Relaxed structures from a DFT study of a Si dangling bond (backed by two C and one N) near the interface of nitrided SiO2 on 4H-SiC(11-20)

They can include metastable forms and reference structures, such as a clean host or a free molecule. Learned potentials proposed many of the starting structures, and made any amorphous part.

A reaction's end (C68H4N12O60Si107), relaxed in r2SCAN:
251
Lattice="10.6618 0 0 0 10.0772 0 0.2082 1.0451 27.3764" pbc="T T T"
H 1.991 2.281 0.019
Si 0.405 3.019 0.442
C 3 1.975 0.463
Si 2.723 0.082 0.585
Si 8.024 0.409 0.741
Si 9.876 5.482 0.701
Si 6.2 7.82 0.711
C 6.31 9.696 0.705
Si 6.32 2.87 0.781
Si 4.592 5.271 0.764
Si 0.925 7.861 0.77
N 1.045 9.626 0.839
N 7.885 2.16 0.939
N 6.221 4.617 0.911
N 0.773 4.716 0.86
N 4.628 7.024 0.901
N 9.975 7.213 0.908
C 0.025 2.161 2.15
C 8.905 4.698 2.149
C 3.644 9.627 2.144
Si 0.091 0.271 2.154
Si 5.387 0.264 2.204
C 5.36 2.154 2.226
Si 3.587 2.734 2.163
Si 8.895 2.796 2.227
C 3.553 4.633 2.187
Si 1.78 5.272 2.19
Si 7.146 5.305 2.222
C 1.866 7.157 2.214
C 7.195 7.191 2.166
Si 3.648 7.732 2.212
Si 8.964 7.839 2.206
C 8.969 9.727 2.17
Si 2.722 0.217 3.704
Si 8.072 0.264 3.747
C 2.694 2.118 3.698
Si 0.916 2.766 3.709
C 0.923 4.655 3.75
Si 9.812 5.3 3.739
Si 6.289 7.806 3.74
C 0.939 9.702 3.731
C 6.29 9.7 3.736
C 8.049 2.165 3.779
Si 6.26 2.776 3.765
C 6.263 4.668 3.768
Si 4.472 5.268 3.754
C 4.51 7.166 3.77
C 9.825 7.2 3.759
Si 0.954 7.806 3.751
Si 5.391 0.246 5.276
Si 0.062 0.253 5.28
C 0.051 2.146 5.276
C 5.372 2.141 5.288
Si 3.59 2.753 5.263
Si 8.938 2.774 5.305
C 3.59 4.642 5.286
C 8.929 4.663 5.283
Si 1.816 5.281 5.284
Si 7.152 5.292 5.296
C 1.834 7.179 5.287
C 7.17 7.186 5.281
Si 3.613 7.8 5.291
Si 8.945 7.812 5.294
C 3.612 9.69 5.264
C 8.946 9.7 5.285
C 2.712 2.138 6.815
C 8.043 2.146 6.837
Si 0.936 2.764 6.818
Si 6.264 2.768 6.825
C 0.935 4.654 6.826
C 6.266 4.656 6.831
Si 4.488 5.281 6.823
Si 9.824 5.29 6.824
C 4.498 7.178 6.829
C 9.832 7.183 6.828
Si 0.946 7.805 6.823
Si 6.275 7.806 6.817
C 0.945 9.693 6.826
C 6.275 9.695 6.816
Si 2.72 10.322 6.814
Si 8.053 10.329 6.824
C 5.377 2.143 8.357
C 10.711 2.14 8.361
Si 3.6 2.764 8.362
Si 8.934 2.765 8.375
C 3.601 4.653 8.361
C 8.934 4.654 8.364
Si 1.825 5.285 8.361
Si 7.159 5.288 8.364
C 1.836 7.18 8.355
C 7.167 7.182 8.35
Si 3.611 7.805 8.366
Si 8.944 7.805 8.361
C 3.608 9.694 8.359
C 8.942 9.694 8.363
Si 5.385 10.326 8.352
Si 10.719 10.324 8.371
C 2.71 2.141 9.912
C 8.041 2.142 9.915
Si 0.93 2.759 9.905
Si 6.263 2.769 9.893
C 0.936 4.649 9.899
C 6.27 4.657 9.9
Si 4.495 5.286 9.897
Si 9.821 5.281 9.903
C 4.508 7.184 9.904
C 9.837 7.176 9.893
Si 0.954 7.8 9.893
Si 6.284 7.807 9.887
C 0.946 9.69 9.923
C 6.277 9.694 9.882
Si 2.722 10.322 9.909
Si 8.055 10.325 9.903
C 10.704 2.134 11.444
C 5.381 2.153 11.425
C 8.923 4.646 11.45
C 3.617 4.662 11.435
Si 1.831 5.273 11.43
Si 7.15 5.291 11.439
C 1.848 7.18 11.416
C 7.177 7.188 11.417
Si 3.629 7.804 11.449
Si 8.964 7.805 11.428
C 8.94 9.697 11.445
Si 5.398 10.328 11.415
Si 3.591 2.77 11.456
Si 8.919 2.752 11.466
C 3.611 9.701 11.456
Si 10.718 10.314 11.476
C 2.666 2.149 13.04
C 8.019 2.131 13.045
Si 0.891 2.726 13.012
Si 6.251 2.776 12.982
C 0.931 4.63 12.978
C 6.266 4.666 13.018
Si 4.481 5.294 12.998
Si 9.844 5.288 12.961
C 4.553 7.177 13.015
C 9.888 7.175 12.96
Si 0.996 7.793 12.974
Si 6.319 7.802 12.977
C 6.293 9.697 12.954
Si 2.706 10.341 13.006
Si 8.071 10.303 13.014
C 0.952 9.681 13.077
N 2.014 7.11 14.24
N 10.576 2.008 14.327
N 5.224 2.147 14.259
N 3.492 4.63 14.314
N 7.323 7.142 14.278
Si 1.882 5.375 14.412
Si 8.937 7.821 14.44
N 9.011 9.583 14.351
Si 5.348 10.461 14.373
Si 8.992 2.769 14.542
Si 3.643 2.877 14.471
Si 7.242 5.383 14.467
Si 3.591 7.825 14.48
C 3.651 9.691 14.484
C 8.999 4.672 14.55
Si 10.601 10.332 14.564
H 3.141 10.046 15.389
O 6.353 10.121 15.582
O 0.921 5.158 15.731
H 8.414 2.274 15.81
O 6.464 4.927 15.81
O 9.644 7.114 15.751
Si 9.981 5.503 15.921
O 4.188 7.318 15.904
O 3.146 2.522 15.999
O 0.452 9.892 16.076
O 4.159 4.678 17.132
Si 5.742 5.045 17.233
Si 6.403 10.013 17.163
Si 3.34 3.316 17.418
O 9.55 5.059 17.418
Si 4.643 7.592 17.427
O 5.145 9.115 17.621
O 7.785 9.332 17.581
Si 0.542 9.969 17.709
O 6.422 1.407 17.78
O 5.845 6.561 17.768
O 0.391 1.443 18.112
O 1.906 3.573 18.088
O 6.412 3.995 18.256
O 1.967 9.44 18.265
O 4.228 2.497 18.511
O 3.427 7.332 18.459
O 10.092 9.139 18.564
Si 5.836 2.559 18.72
Si 0.948 2.65 19.011
Si 9.886 5.016 18.998
Si 8.538 9.275 19.003
O 0.449 6.033 19.333
Si 2.754 8.509 19.338
O 10.328 3.528 19.449
O 7.904 8.012 19.783
O 8.631 5.482 19.919
O 8.274 10.578 19.94
O 3.961 9.307 20.055
O 6.314 2.319 20.23
O 1.816 2.124 20.265
O 1.794 7.914 20.501
Si 0.673 6.788 20.754
Si 8.447 6.864 20.768
Si 7.22 1.195 20.966
O 9.911 7.403 21.239
Si 4.573 9.764 21.474
O 6.159 10.137 21.464
Si 2.36 1.819 21.741
O 3.752 1.02 21.843
O 1.057 5.726 21.922
O 7.472 6.64 22.027
O 8.084 1.952 22.114
O 1.185 0.974 22.481
O 4.302 8.563 22.523
O 2.671 3.163 22.594
O 9.732 4.096 22.657
O 7.04 4.214 22.903
Si 8.361 3.27 23.029
Si 0.224 5.141 23.188
Si 6.852 5.784 23.268
O 5.312 6.281 23.523
Si 4.923 7.846 23.828
O 10.204 6.326 24.024
O 6.346 8.542 24.084
Si 1.056 10.847 24.08
Si 2.387 3.382 24.173
O 1.281 4.541 24.246
O 1.915 9.564 24.515
O 10.171 10.749 24.469
O 8.591 2.794 24.567
O 7.684 5.977 24.652
O 1.739 2.046 24.815
O 3.716 3.714 25.024
O 8.87 8.265 24.978
O 7.575 10.532 24.998
Si 9.079 6.669 25.106
O 3.956 8.112 25.11
Si 8.907 1.345 25.2
Si 7.424 8.946 25.186
Si 2.833 9.094 25.756
Si 4.231 3.943 26.533
O 9.446 6.204 26.612
O 6.939 8.411 26.628
O 3.443 10.368 26.613
O 5.792 3.498 26.745
O 9.165 1.322 26.789
O 4.174 5.561 26.822
O 1.835 8.339 26.785
H 5.986 11.095 27.189

A reaction's end (C68H4N12O60Si107), relaxed in r2SCAN:
251
Lattice="10.6618 0 0 0 10.0772 0 0.2082 1.0451 27.3764" pbc="T T T"
Si 2.633 0.173 0.6
C 2.722 2.133 0.563
Si 0.947 2.884 0.637
Si 8.015 0.403 0.728
Si 9.949 5.389 0.682
Si 6.195 7.818 0.713
C 6.301 9.692 0.703
Si 6.266 2.856 0.782
Si 4.586 5.289 0.777
Si 0.933 7.844 0.773
N 7.851 2.154 0.909
N 0.874 4.646 0.853
N 6.21 4.609 0.898
N 4.621 7.041 0.908
N 10.007 7.139 0.9
N 1.003 9.608 0.852
C 0.039 2.131 2.134
C 8.932 4.671 2.124
C 3.617 9.662 2.129
Si 0.073 0.242 2.172
Si 5.374 0.266 2.201
C 5.346 2.15 2.246
Si 3.581 2.748 2.203
Si 8.91 2.78 2.176
C 3.581 4.645 2.22
Si 1.817 5.276 2.204
Si 7.162 5.287 2.198
C 1.872 7.157 2.222
C 7.202 7.174 2.154
Si 3.643 7.756 2.209
Si 8.977 7.802 2.182
C 8.96 9.704 2.158
Si 2.717 0.222 3.712
Si 8.067 0.251 3.735
C 2.692 2.121 3.728
Si 0.916 2.755 3.723
C 0.933 4.648 3.749
Si 9.819 5.286 3.727
Si 6.296 7.802 3.734
C 0.937 9.69 3.741
C 6.284 9.694 3.73
C 8.062 2.154 3.751
Si 6.269 2.77 3.764
C 6.283 4.664 3.76
Si 4.492 5.277 3.763
C 4.515 7.178 3.767
C 9.828 7.187 3.751
Si 0.955 7.797 3.756
Si 0.058 0.243 5.284
Si 5.392 0.242 5.273
C 0.048 2.137 5.277
C 5.379 2.138 5.29
Si 3.598 2.754 5.276
Si 8.937 2.765 5.29
C 3.602 4.644 5.291
C 8.937 4.654 5.274
Si 1.824 5.276 5.286
Si 7.162 5.286 5.291
C 1.839 7.174 5.289
C 7.173 7.181 5.277
Si 3.618 7.8 5.292
Si 8.947 7.803 5.287
C 3.612 9.689 5.266
C 8.943 9.692 5.279
C 2.715 2.136 6.822
C 8.046 2.141 6.829
Si 0.938 2.76 6.818
Si 6.268 2.764 6.825
C 0.94 4.649 6.825
C 6.272 4.653 6.827
Si 4.495 5.28 6.827
Si 9.828 5.283 6.818
C 4.502 7.176 6.83
C 9.834 7.178 6.822
Si 0.949 7.8 6.823
Si 6.279 7.803 6.815
C 0.945 9.689 6.828
C 6.276 9.691 6.814
Si 2.721 10.32 6.816
Si 8.053 10.323 6.819
C 7.17 7.178 8.348
C 5.379 2.14 8.356
C 10.713 2.136 8.36
Si 3.603 2.762 8.366
Si 8.935 2.761 8.368
C 8.938 4.65 8.358
C 3.605 4.651 8.363
Si 1.829 5.281 8.36
Si 7.163 5.285 8.361
C 1.838 7.176 8.355
Si 3.614 7.802 8.366
Si 8.946 7.801 8.357
C 3.609 9.692 8.36
C 8.943 9.69 8.359
Si 5.387 10.323 8.35
Si 10.719 10.32 8.372
C 2.711 2.138 9.913
C 8.043 2.139 9.911
Si 0.931 2.756 9.904
Si 6.265 2.766 9.892
C 0.938 4.646 9.897
C 6.272 4.655 9.898
Si 4.498 5.284 9.897
Si 9.823 5.277 9.9
C 4.509 7.181 9.904
C 9.839 7.173 9.889
Si 0.955 7.797 9.892
Si 6.286 7.804 9.885
C 0.947 9.687 9.923
C 6.278 9.692 9.881
Si 2.723 10.319 9.909
Si 8.056 10.321 9.9
C 10.704 2.131 11.442
C 5.382 2.151 11.424
C 8.924 4.643 11.446
C 3.619 4.66 11.435
Si 1.832 5.27 11.429
Si 7.151 5.289 11.437
C 1.849 7.177 11.415
C 7.178 7.185 11.415
Si 3.63 7.802 11.448
Si 8.965 7.802 11.425
C 8.941 9.694 11.442
Si 5.399 10.326 11.413
Si 8.92 2.749 11.463
Si 3.592 2.767 11.456
C 3.611 9.699 11.456
Si 10.718 10.311 11.476
C 2.666 2.147 13.039
C 8.019 2.129 13.041
Si 0.891 2.724 13.011
Si 6.251 2.774 12.98
C 0.931 4.628 12.976
C 6.266 4.663 13.015
Si 4.481 5.292 12.997
Si 9.844 5.286 12.958
C 4.553 7.175 13.014
C 9.888 7.173 12.957
Si 0.996 7.791 12.972
Si 6.319 7.8 12.974
C 6.293 9.695 12.952
Si 2.706 10.339 13.006
Si 8.071 10.301 13.011
C 0.951 9.679 13.078
N 2.014 7.108 14.239
N 10.575 2.007 14.326
N 5.224 2.145 14.258
N 3.492 4.628 14.312
N 7.323 7.141 14.275
N 9.01 9.582 14.348
Si 1.881 5.373 14.411
Si 8.936 7.82 14.436
Si 5.348 10.458 14.372
Si 8.991 2.768 14.538
Si 3.643 2.876 14.47
C 8.997 4.671 14.545
Si 7.24 5.382 14.464
Si 3.589 7.824 14.479
C 3.651 9.689 14.482
Si 10.6 10.331 14.565
H 3.141 10.044 15.388
O 6.35 10.116 15.582
O 0.917 5.156 15.729
O 9.644 7.113 15.747
H 8.411 2.273 15.806
O 6.458 4.93 15.806
Si 9.977 5.502 15.916
O 4.183 7.318 15.905
O 3.143 2.523 15.998
O 0.443 9.896 16.081
O 4.152 4.682 17.129
Si 5.736 5.048 17.229
Si 6.394 10.014 17.165
Si 3.333 3.32 17.416
O 9.534 5.055 17.408
Si 4.636 7.594 17.429
O 5.134 9.118 17.623
O 7.773 9.332 17.59
Si 0.532 9.971 17.715
O 6.412 1.41 17.777
O 5.839 6.564 17.767
O 0.388 1.444 18.122
O 1.898 3.577 18.084
O 6.406 3.997 18.25
O 1.956 9.437 18.267
O 4.219 2.501 18.509
O 3.422 7.333 18.462
O 10.08 9.143 18.571
Si 5.828 2.563 18.716
Si 0.94 2.659 19.013
Si 9.868 5.02 18.988
Si 8.526 9.278 19.012
O 0.43 6.042 19.314
Si 2.744 8.507 19.341
O 10.315 3.535 19.444
O 7.887 8.02 19.797
O 8.613 5.488 19.91
O 8.265 10.586 19.944
O 3.944 9.309 20.064
O 6.305 2.328 20.225
O 1.806 2.151 20.276
O 1.784 7.907 20.5
Si 0.658 6.784 20.74
Si 8.43 6.862 20.772
Si 7.206 1.203 20.964
O 9.899 7.4 21.232
Si 4.56 9.778 21.477
O 6.145 10.146 21.458
Si 2.346 1.83 21.749
O 3.743 1.039 21.84
O 1.037 5.707 21.896
O 7.463 6.626 22.036
O 8.056 1.959 22.122
O 1.174 0.965 22.472
O 4.302 8.585 22.539
O 2.641 3.165 22.624
O 9.686 4.111 22.644
O 7.004 4.217 22.939
Si 8.328 3.275 23.038
Si 0.182 5.154 23.162
Si 6.839 5.795 23.294
O 5.302 6.305 23.557
Si 4.94 7.882 23.843
O 10.176 6.365 23.969
O 6.394 8.531 24.057
Si 1.021 10.84 24.069
Si 2.314 3.391 24.194
O 1.207 4.548 24.248
O 10.133 10.715 24.436
O 1.911 9.585 24.524
O 8.587 2.788 24.57
O 7.689 5.983 24.671
O 1.643 2.059 24.819
O 8.887 8.26 25.05
O 7.558 10.525 25.017
O 3.603 3.741 25.087
Si 9.097 6.66 25.115
O 4.01 8.222 25.137
Si 8.895 1.333 25.194
Si 7.431 8.935 25.199
Si 2.852 9.172 25.772
Si 4.043 3.994 26.618
O 9.538 6.124 26.579
O 6.905 8.398 26.624
O 3.394 10.492 26.615
O 9.172 1.317 26.781
O 5.596 3.476 26.83
H 0.41 3.618 26.779
O 4.112 5.623 26.843
O 1.888 8.369 26.796
H 5.97 11.083 27.188

A reaction's end (C68H4N12O60Si107), relaxed in r2SCAN:
251
Lattice="10.6618 0 0 0 10.0772 0 0.2082 1.0451 27.3764" pbc="T T T"
C 2.803 2.169 0.505
Si 2.623 0.215 0.583
Si 8.019 0.397 0.742
Si 9.949 5.406 0.682
Si 6.204 7.82 0.714
C 6.303 9.693 0.708
Si 6.295 2.858 0.789
N 0.914 4.718 0.81
Si 4.604 5.291 0.769
Si 0.929 7.862 0.781
N 7.867 2.147 0.935
N 6.228 4.611 0.901
N 4.627 7.045 0.898
N 10.001 7.152 0.912
N 0.992 9.632 0.871
H 0.289 2.29 1.264
C 8.945 4.665 2.131
C 3.609 9.679 2.119
Si 0.047 0.185 2.223
Si 5.369 0.275 2.2
C 5.349 2.159 2.242
Si 3.577 2.757 2.165
Si 8.867 2.774 2.229
C 3.59 4.654 2.207
Si 1.834 5.286 2.2
Si 7.169 5.287 2.206
C 1.875 7.169 2.227
C 7.197 7.168 2.162
Si 3.644 7.769 2.2
Si 8.966 7.792 2.197
C 8.938 9.676 2.178
C 10.591 2.046 2.285
Si 2.714 0.222 3.707
C 2.691 2.122 3.706
Si 0.923 2.756 3.733
C 0.935 4.646 3.735
Si 9.822 5.284 3.733
Si 6.29 7.802 3.738
C 6.272 9.693 3.734
Si 8.051 0.245 3.75
C 8.03 2.15 3.786
Si 6.251 2.77 3.774
C 6.283 4.664 3.764
Si 4.493 5.281 3.756
C 4.51 7.183 3.763
C 9.828 7.181 3.76
Si 0.959 7.786 3.768
C 0.938 9.669 3.767
Si 0.055 0.239 5.297
Si 5.383 0.241 5.277
C 0.047 2.135 5.285
C 5.366 2.136 5.296
Si 3.59 2.752 5.268
Si 8.931 2.762 5.304
C 3.602 4.642 5.285
C 8.937 4.651 5.279
Si 1.826 5.272 5.284
Si 7.161 5.285 5.295
C 1.839 7.165 5.298
C 7.17 7.18 5.281
Si 3.615 7.799 5.291
Si 8.945 7.8 5.294
C 3.605 9.688 5.266
C 8.938 9.69 5.288
C 2.709 2.135 6.819
C 8.041 2.138 6.84
Si 0.934 2.757 6.825
Si 6.263 2.762 6.828
C 0.938 4.645 6.823
C 6.27 4.651 6.83
Si 4.492 5.278 6.825
Si 9.827 5.281 6.822
C 4.499 7.175 6.829
C 9.832 7.175 6.829
Si 0.947 7.796 6.829
Si 6.276 7.801 6.818
C 0.942 9.685 6.837
C 6.27 9.689 6.817
Si 2.716 10.318 6.817
Si 8.048 10.321 6.827
C 5.375 2.138 8.36
C 10.709 2.134 8.366
Si 3.599 2.76 8.365
Si 8.932 2.759 8.376
C 3.603 4.649 8.362
C 8.935 4.648 8.362
Si 1.827 5.278 8.361
Si 7.16 5.283 8.363
C 1.836 7.173 8.359
C 7.167 7.176 8.351
Si 3.611 7.8 8.366
Si 8.943 7.798 8.362
C 3.605 9.69 8.362
C 8.94 9.687 8.366
Si 5.383 10.322 8.354
Si 10.716 10.317 8.379
C 2.708 2.136 9.914
C 8.039 2.136 9.917
Si 0.929 2.754 9.908
Si 6.262 2.764 9.895
C 0.936 4.644 9.898
C 6.27 4.653 9.9
Si 4.495 5.282 9.897
Si 9.821 5.276 9.903
C 4.507 7.179 9.904
C 9.837 7.171 9.893
Si 0.953 7.795 9.896
Si 6.284 7.802 9.888
C 0.944 9.685 9.928
C 6.275 9.69 9.884
Si 2.72 10.317 9.911
Si 8.053 10.319 9.905
C 5.379 2.149 11.426
C 10.701 2.13 11.446
C 8.921 4.642 11.448
C 3.616 4.657 11.436
Si 1.831 5.268 11.43
Si 7.148 5.287 11.439
C 1.847 7.175 11.418
C 7.176 7.184 11.417
Si 3.628 7.8 11.449
Si 8.963 7.8 11.429
C 8.938 9.692 11.446
Si 5.396 10.324 11.416
Si 8.917 2.747 11.467
Si 3.59 2.766 11.457
C 3.609 9.697 11.458
Si 10.716 10.309 11.48
C 2.664 2.145 13.041
C 8.017 2.127 13.045
Si 0.888 2.723 13.014
Si 6.248 2.772 12.983
C 0.929 4.627 12.978
C 6.263 4.662 13.018
Si 4.479 5.291 12.998
Si 9.842 5.284 12.96
C 4.552 7.173 13.012
C 9.887 7.172 12.961
Si 0.994 7.79 12.976
Si 6.317 7.799 12.976
C 6.291 9.693 12.954
Si 2.704 10.338 13.008
Si 8.069 10.299 13.015
C 0.95 9.678 13.081
N 2.013 7.107 14.242
N 10.573 2.006 14.329
N 5.222 2.144 14.259
N 3.489 4.627 14.313
N 7.321 7.14 14.277
Si 1.879 5.372 14.413
Si 8.934 7.818 14.44
N 9.009 9.58 14.352
Si 5.347 10.458 14.373
Si 8.989 2.767 14.541
Si 3.641 2.874 14.471
C 8.995 4.669 14.545
Si 7.239 5.38 14.466
Si 3.591 7.821 14.476
C 3.65 9.687 14.485
Si 10.599 10.33 14.567
H 3.139 10.04 15.391
O 6.355 10.123 15.581
O 0.914 5.155 15.73
H 8.41 2.274 15.81
O 6.463 4.928 15.812
O 9.64 7.111 15.751
Si 9.973 5.499 15.916
O 4.198 7.311 15.894
O 3.143 2.519 15.999
O 0.447 9.898 16.082
O 4.156 4.678 17.127
Si 5.739 5.045 17.233
Si 6.4 10.016 17.162
Si 3.335 3.319 17.415
O 9.523 5.046 17.405
Si 4.639 7.591 17.421
O 5.143 9.113 17.615
O 7.785 9.343 17.583
Si 0.536 9.984 17.716
O 6.41 1.408 17.781
O 5.836 6.56 17.774
O 0.373 1.458 18.113
O 1.899 3.583 18.078
O 6.406 3.995 18.257
O 1.969 9.47 18.27
O 3.407 7.339 18.434
O 4.218 2.502 18.513
O 10.09 9.149 18.572
Si 5.827 2.561 18.722
Si 0.94 2.667 19.006
Si 9.865 5.031 18.984
Si 8.534 9.285 19.007
O 0.414 6.075 19.284
Si 2.752 8.516 19.327
O 10.328 3.554 19.451
O 7.884 8.025 19.784
O 8.614 5.495 19.914
O 8.274 10.591 19.943
O 3.977 9.276 20.053
O 6.304 2.322 20.231
O 1.814 2.141 20.255
O 1.781 7.928 20.483
Si 0.649 6.809 20.713
Si 8.428 6.874 20.767
Si 7.215 1.202 20.968
O 9.895 7.422 21.223
Si 4.579 9.755 21.469
O 6.162 10.136 21.461
Si 2.367 1.823 21.725
O 3.748 1.008 21.814
O 1.028 5.718 21.851
O 7.463 6.643 22.033
O 8.066 1.962 22.123
O 1.183 0.986 22.462
O 4.317 8.571 22.539
O 2.712 3.157 22.579
O 9.715 4.099 22.65
O 7.027 4.227 22.926
Si 8.345 3.278 23.038
Si 0.214 5.154 23.137
Si 6.851 5.8 23.291
O 5.316 6.306 23.57
Si 4.946 7.883 23.854
O 10.209 6.345 23.978
Si 2.395 3.402 24.148
O 6.394 8.541 24.076
Si 1.049 10.868 24.061
O 1.308 4.579 24.165
O 1.919 9.598 24.514
O 10.167 10.759 24.457
O 8.586 2.8 24.574
O 7.708 5.986 24.662
O 1.712 2.081 24.784
O 3.695 3.738 25.04
O 8.905 8.261 25.022
O 7.588 10.528 25.014
Si 9.116 6.661 25.104
O 4.004 8.224 25.141
Si 8.912 1.352 25.207
Si 7.454 8.94 25.2
Si 2.847 9.184 25.77
Si 4.157 3.971 26.573
O 9.538 6.146 26.581
O 6.945 8.406 26.633
O 3.379 10.504 26.612
O 9.175 1.327 26.796
O 5.707 3.479 26.787
O 4.168 5.607 26.819
O 1.874 8.391 26.796
H 5.977 11.083 27.19
Si 1.357 4.252 27.295
